Relaxed surfaces of Pd5Si (C2/m)

Miller indices refer to the conventional cell with roughly a = 5.5 Å, b = 7.8 Å, c = 8.4 Å, beta = 99.6°. A slab's termination, or an adsorbate's site, needn't be the most stable one. Unless it was free, the lattice is the bulk crystal's, which may come from another functional.

A (001) slab (20 Pd and 4 Si atoms), relaxed in r2SCAN with the first 12 atoms held:
24
Lattice="4.738 0 0 -1.5835 4.4656 0 0 0 29.558" pbc="T T F"
Pd 3.718 0.978 6.025
Pd -0.321 3.831 6.025
Pd 1.923 2.722 7.064
Si 0.572 0.81 7.667
Pd 2.782 0.502 8.56
Pd -0.456 2.79 8.56
Pd 0.382 0.541 10.031
Pd 1.941 2.747 10.003
Pd 2.784 0.495 11.482
Pd -0.464 2.789 11.482
Si 1.8 2.548 12.399
Pd 0.424 0.6 12.914
Pd 3.477 2.512 14.143
Pd 1.206 4.117 14.143
Pd 1.098 1.554 15.35
Si 2.875 4.07 15.9
Pd 3.478 1.666 16.807
Pd 0.408 3.834 16.807
Pd 1.132 1.602 18.211
Pd 2.748 3.89 18.303
Pd 3.354 1.709 19.836
Pd 0.49 3.733 19.836
Si 1.037 1.468 20.535
Pd 2.907 4.115 21.14

A (001) slab with H added as an adsorbate (1 H, 60 Pd and 12 Si atoms), relaxed in r2SCAN with the first 36 atoms held:
73
Lattice="-6.3215 4.4656 0 -1.5711 -8.9311 0 0 0 29.558" pbc="T T F"
Pd -3.434 -4.861 5.918
Pd -5.017 -0.395 5.918
Pd -0.279 -0.395 5.918
Si -6.886 -3.041 6.517
Si -2.148 -3.041 6.517
Si -3.732 1.425 6.517
Pd -2.988 -7.266 7.221
Pd -5.85 -5.245 7.221
Pd -1.112 -5.245 7.221
Pd -4.571 -2.8 7.221
Pd -2.695 -0.779 7.221
Pd -6.155 1.665 7.221
Pd -3.595 -5.09 8.76
Pd -6.795 -2.912 8.841
Pd -2.057 -2.912 8.841
Pd -5.179 -0.624 8.76
Pd -0.441 -0.624 8.76
Pd -3.64 1.554 8.841
Pd -2.864 -7.315 10.251
Pd -5.937 -5.144 10.251
Pd -1.199 -5.144 10.251
Pd -4.447 -2.849 10.251
Pd -2.783 -0.678 10.251
Pd -6.03 1.616 10.251
Si -3.464 -4.903 11.168
Si -5.047 -0.437 11.168
Si -0.309 -0.437 11.168
Pd -6.825 -2.955 11.683
Pd -2.087 -2.955 11.683
Pd -3.671 1.511 11.683
Pd -2.849 -6.446 12.914
Pd -5.123 -4.839 12.914
Pd -4.432 -1.981 12.914
Pd -6.707 -0.374 12.914
Pd -1.969 -0.374 12.914
Pd -6.016 2.485 12.914
Pd -7.48 -3.882 14.146
Pd -2.745 -3.886 14.142
Pd -4.326 0.583 14.142
Si -4.521 -6.4 14.655
Si -6.102 -1.931 14.659
Si -1.367 -1.935 14.656
Pd -2.053 -6.166 15.578
Pd -5.126 -3.996 15.578
Pd -3.636 -1.7 15.578
Pd -6.709 0.471 15.578
Pd -1.97 0.467 15.579
Pd -5.223 2.765 15.579
Pd -4.388 -6.211 17.048
Pd -7.526 -3.947 17.02
Pd -2.788 -3.947 17.004
Pd -4.375 0.514 17.018
Pd -5.967 -1.74 17.053
Pd -1.228 -1.738 17.057
Pd -2.052 -6.155 18.492
Pd -5.115 -3.991 18.492
Pd -3.613 -1.706 18.495
Pd -6.722 0.49 18.495
Pd -1.976 0.478 18.492
Pd -5.21 2.763 18.492
Si -2.628 -3.72 19.38
Si -7.298 -3.624 19.379
Si -4.189 0.777 19.384
Pd -4.405 -6.236 20.006
Pd -5.968 -1.741 19.995
Pd -1.267 -1.793 20.055
Pd -2.602 -7.984 21.03
Pd -6.656 -5.12 21.03
Pd -1.913 -5.132 21.041
Pd -4.197 -3.518 21.041
Pd -3.51 -0.653 21.045
Pd -5.763 0.939 21.045
H -0.494 -0.699 21.475

A (001) slab with H added as an adsorbate (1 H, 60 Pd and 12 Si atoms), relaxed in r2SCAN with the first 36 atoms held:
73
Lattice="-6.3215 4.4656 0 -1.5711 -8.9311 0 0 0 29.558" pbc="T T F"
Pd -3.434 -4.861 5.918
Pd -5.017 -0.395 5.918
Pd -0.279 -0.395 5.918
Si -6.886 -3.041 6.517
Si -2.148 -3.041 6.517
Si -3.732 1.425 6.517
Pd -2.988 -7.266 7.221
Pd -5.85 -5.245 7.221
Pd -1.112 -5.245 7.221
Pd -4.571 -2.8 7.221
Pd -2.695 -0.779 7.221
Pd -6.155 1.665 7.221
Pd -3.595 -5.09 8.76
Pd -6.795 -2.912 8.841
Pd -2.057 -2.912 8.841
Pd -5.179 -0.624 8.76
Pd -0.441 -0.624 8.76
Pd -3.64 1.554 8.841
Pd -2.864 -7.315 10.251
Pd -5.937 -5.144 10.251
Pd -1.199 -5.144 10.251
Pd -4.447 -2.849 10.251
Pd -2.783 -0.678 10.251
Pd -6.03 1.616 10.251
Si -3.464 -4.903 11.168
Si -5.047 -0.437 11.168
Si -0.309 -0.437 11.168
Pd -6.825 -2.955 11.683
Pd -2.087 -2.955 11.683
Pd -3.671 1.511 11.683
Pd -2.849 -6.446 12.914
Pd -5.123 -4.839 12.914
Pd -4.432 -1.981 12.914
Pd -6.707 -0.374 12.914
Pd -1.969 -0.374 12.914
Pd -6.016 2.485 12.914
Pd -7.48 -3.881 14.141
Pd -2.74 -3.878 14.147
Pd -4.327 0.581 14.144
Si -4.521 -6.399 14.657
Si -6.101 -1.929 14.66
Si -1.362 -1.928 14.659
Pd -2.05 -6.164 15.575
Pd -5.124 -3.992 15.575
Pd -3.638 -1.695 15.579
Pd -6.703 0.47 15.579
Pd -1.969 0.474 15.575
Pd -5.217 2.769 15.575
Pd -7.523 -3.942 17.013
Pd -2.786 -3.944 17.012
Pd -4.368 0.523 17.016
Pd -4.381 -6.202 17.055
Pd -5.967 -1.74 17.061
Pd -1.229 -1.74 17.051
Pd -2.046 -6.156 18.496
Pd -5.118 -3.985 18.496
Pd -3.628 -1.691 18.499
Pd -6.703 0.481 18.499
Pd -1.963 0.479 18.492
Pd -5.214 2.776 18.492
Si -7.341 -3.685 19.381
Si -2.592 -3.669 19.385
Si -4.183 0.786 19.382
Pd -4.414 -6.248 20.012
Pd -5.987 -1.768 20.004
Pd -1.239 -1.754 19.995
Pd -2.592 -7.964 21.04
Pd -6.64 -5.104 21.04
Pd -3.483 -0.644 21.032
Pd -5.764 0.968 21.032
Pd -1.899 -5.105 21.062
Pd -4.176 -3.496 21.062
H -3.2 -4.53 22.016

A (001) slab with S added as an adsorbate (60 Pd, 1 S and 12 Si atoms), relaxed in r2SCAN with the first 36 atoms held:
73
Lattice="-6.3215 4.4656 0 -1.5711 -8.9311 0 0 0 29.558" pbc="T T F"
Pd -3.434 -4.861 5.918
Pd -5.017 -0.395 5.918
Pd -0.279 -0.395 5.918
Si -6.886 -3.041 6.517
Si -2.148 -3.041 6.517
Si -3.732 1.425 6.517
Pd -2.988 -7.266 7.221
Pd -5.85 -5.245 7.221
Pd -1.112 -5.245 7.221
Pd -4.571 -2.8 7.221
Pd -2.695 -0.779 7.221
Pd -6.155 1.665 7.221
Pd -3.595 -5.09 8.76
Pd -6.795 -2.912 8.841
Pd -2.057 -2.912 8.841
Pd -5.179 -0.624 8.76
Pd -0.441 -0.624 8.76
Pd -3.64 1.554 8.841
Pd -2.864 -7.315 10.251
Pd -5.937 -5.144 10.251
Pd -1.199 -5.144 10.251
Pd -4.447 -2.849 10.251
Pd -2.783 -0.678 10.251
Pd -6.03 1.616 10.251
Si -3.464 -4.903 11.168
Si -5.047 -0.437 11.168
Si -0.309 -0.437 11.168
Pd -6.825 -2.955 11.683
Pd -2.087 -2.955 11.683
Pd -3.671 1.511 11.683
Pd -2.849 -6.446 12.914
Pd -5.123 -4.839 12.914
Pd -4.432 -1.981 12.914
Pd -6.707 -0.374 12.914
Pd -1.969 -0.374 12.914
Pd -6.016 2.485 12.914
Pd -7.481 -3.883 14.145
Pd -2.75 -3.895 14.141
Pd -4.329 0.584 14.132
Si -4.504 -6.376 14.665
Si -6.093 -1.917 14.654
Si -1.353 -1.927 14.65
Pd -2.004 -6.153 15.587
Pd -5.126 -3.943 15.579
Pd -3.586 -1.686 15.562
Pd -6.712 0.512 15.567
Pd -1.967 0.523 15.562
Pd -5.173 2.785 15.571
Pd -7.503 -3.94 17.021
Pd -2.779 -3.924 17.014
Pd -5.923 -1.702 17.049
Pd -1.195 -1.698 17.045
Pd -4.354 0.538 16.959
Pd -4.348 -6.133 17.063
Pd -2.023 0.567 18.445
Pd -1.912 -6.182 18.519
Pd -3.562 -1.723 18.506
Pd -6.72 0.547 18.475
Pd -5.097 2.716 18.527
Pd -5.24 -3.881 18.587
Si -3.001 -4.167 19.334
Si -4.366 0.411 19.31
Si -7.798 -4.268 19.371
Pd -4.221 -6.127 20.048
Pd -1.209 -1.746 19.982
Pd -5.851 -1.394 20.095
Pd -2.862 0.125 21.034
Pd -1.897 -7.24 21.099
Pd -6.321 -4.816 21.082
Pd -1.548 -4.382 21.054
Pd -3.73 -2.766 21.106
Pd -5.361 1.447 21.059
S -5.949 -2.748 21.992

A (001) slab with S added as an adsorbate (60 Pd, 1 S and 12 Si atoms), relaxed in r2SCAN with the first 36 atoms held:
73
Lattice="-6.3215 4.4656 0 -1.5711 -8.9311 0 0 0 29.558" pbc="T T F"
Pd -3.434 -4.861 5.918
Pd -5.017 -0.395 5.918
Pd -0.279 -0.395 5.918
Si -6.886 -3.041 6.517
Si -2.148 -3.041 6.517
Si -3.732 1.425 6.517
Pd -2.988 -7.266 7.221
Pd -5.85 -5.245 7.221
Pd -1.112 -5.245 7.221
Pd -4.571 -2.8 7.221
Pd -2.695 -0.779 7.221
Pd -6.155 1.665 7.221
Pd -3.595 -5.09 8.76
Pd -6.795 -2.912 8.841
Pd -2.057 -2.912 8.841
Pd -5.179 -0.624 8.76
Pd -0.441 -0.624 8.76
Pd -3.64 1.554 8.841
Pd -2.864 -7.315 10.251
Pd -5.937 -5.144 10.251
Pd -1.199 -5.144 10.251
Pd -4.447 -2.849 10.251
Pd -2.783 -0.678 10.251
Pd -6.03 1.616 10.251
Si -3.464 -4.903 11.168
Si -5.047 -0.437 11.168
Si -0.309 -0.437 11.168
Pd -6.825 -2.955 11.683
Pd -2.087 -2.955 11.683
Pd -3.671 1.511 11.683
Pd -2.849 -6.446 12.914
Pd -5.123 -4.839 12.914
Pd -4.432 -1.981 12.914
Pd -6.707 -0.374 12.914
Pd -1.969 -0.374 12.914
Pd -6.016 2.485 12.914
Pd -7.483 -3.886 14.133
Pd -2.746 -3.887 14.148
Pd -4.337 0.567 14.144
Si -4.519 -6.397 14.646
Si -1.364 -1.93 14.644
Si -6.093 -1.919 14.659
Pd -2.013 -6.15 15.568
Pd -5.124 -3.952 15.568
Pd -3.593 -1.69 15.584
Pd -6.714 0.514 15.584
Pd -1.978 0.508 15.564
Pd -5.182 2.771 15.564
Pd -4.361 -6.173 17.038
Pd -7.515 -3.931 16.962
Pd -2.782 -3.938 17.039
Pd -1.206 -1.708 17.043
Pd -4.363 0.531 17.034
Pd -5.931 -1.689 17.054
Pd -1.957 -6.199 18.48
Pd -5.189 -3.916 18.48
Pd -3.527 -1.73 18.535
Pd -1.994 0.528 18.476
Pd -6.773 0.563 18.535
Pd -5.157 2.763 18.476
Si -7.595 -4.045 19.324
Si -3.072 -4.348 19.399
Si -4.557 0.256 19.385
Pd -4.421 -6.259 19.978
Pd -5.923 -1.677 20.011
Pd -1.078 -1.525 20.008
Pd -2.12 -7.251 21.035
Pd -6.125 -4.422 21.035
Pd -1.467 -4.493 21.072
Pd -3.744 -2.884 21.072
Pd -3.012 0.013 21.074
Pd -5.303 1.631 21.074
S -1.683 -2.382 22.051

A (001) slab (60 Pd and 12 Si atoms), relaxed in r2SCAN with the first 36 atoms held:
72
Lattice="-6.3215 4.4656 0 -1.5711 -8.9311 0 0 0 29.558" pbc="T T F"
Pd -3.434 -4.861 5.918
Pd -5.017 -0.395 5.918
Pd -0.279 -0.395 5.918
Si -6.886 -3.041 6.517
Si -2.148 -3.041 6.517
Si -3.732 1.425 6.517
Pd -2.988 -7.266 7.221
Pd -5.85 -5.245 7.221
Pd -1.112 -5.245 7.221
Pd -4.571 -2.8 7.221
Pd -2.695 -0.779 7.221
Pd -6.155 1.665 7.221
Pd -3.595 -5.09 8.76
Pd -6.795 -2.912 8.841
Pd -2.057 -2.912 8.841
Pd -5.179 -0.624 8.76
Pd -0.441 -0.624 8.76
Pd -3.64 1.554 8.841
Pd -2.864 -7.315 10.251
Pd -5.937 -5.144 10.251
Pd -1.199 -5.144 10.251
Pd -4.447 -2.849 10.251
Pd -2.783 -0.678 10.251
Pd -6.03 1.616 10.251
Si -3.464 -4.903 11.168
Si -5.047 -0.437 11.168
Si -0.309 -0.437 11.168
Pd -6.825 -2.955 11.683
Pd -2.087 -2.955 11.683
Pd -3.671 1.511 11.683
Pd -2.849 -6.446 12.914
Pd -5.123 -4.839 12.914
Pd -4.432 -1.981 12.914
Pd -6.707 -0.374 12.914
Pd -1.969 -0.374 12.914
Pd -6.016 2.485 12.914
Pd -7.486 -3.891 14.143
Pd -2.749 -3.891 14.143
Pd -4.333 0.573 14.142
Si -4.518 -6.396 14.649
Si -6.099 -1.929 14.652
Si -1.363 -1.928 14.651
Pd -2.019 -6.16 15.573
Pd -5.131 -3.963 15.575
Pd -3.605 -1.695 15.574
Pd -6.715 0.503 15.574
Pd -1.975 0.502 15.573
Pd -5.187 2.77 15.574
Pd -4.363 -6.178 17.038
Pd -7.521 -3.946 17.016
Pd -2.788 -3.943 17.017
Pd -5.947 -1.711 17.041
Pd -1.21 -1.712 17.039
Pd -4.37 0.522 17.016
Pd -1.97 -6.199 18.483
Pd -5.18 -3.929 18.488
Pd -3.557 -1.729 18.488
Pd -6.769 0.537 18.485
Pd -2.025 0.534 18.482
Pd -5.137 2.733 18.486
Si -7.731 -4.23 19.385
Si -2.985 -4.234 19.386
Si -4.573 0.241 19.386
Pd -4.347 -6.161 19.974
Pd -5.931 -1.688 19.977
Pd -1.197 -1.695 19.977
Pd -2.093 -7.243 21.022
Pd -6.134 -4.409 21.017
Pd -1.39 -4.397 21.023
Pd -3.684 -2.79 21.019
Pd -2.974 0.067 21.016
Pd -5.265 1.685 21.024
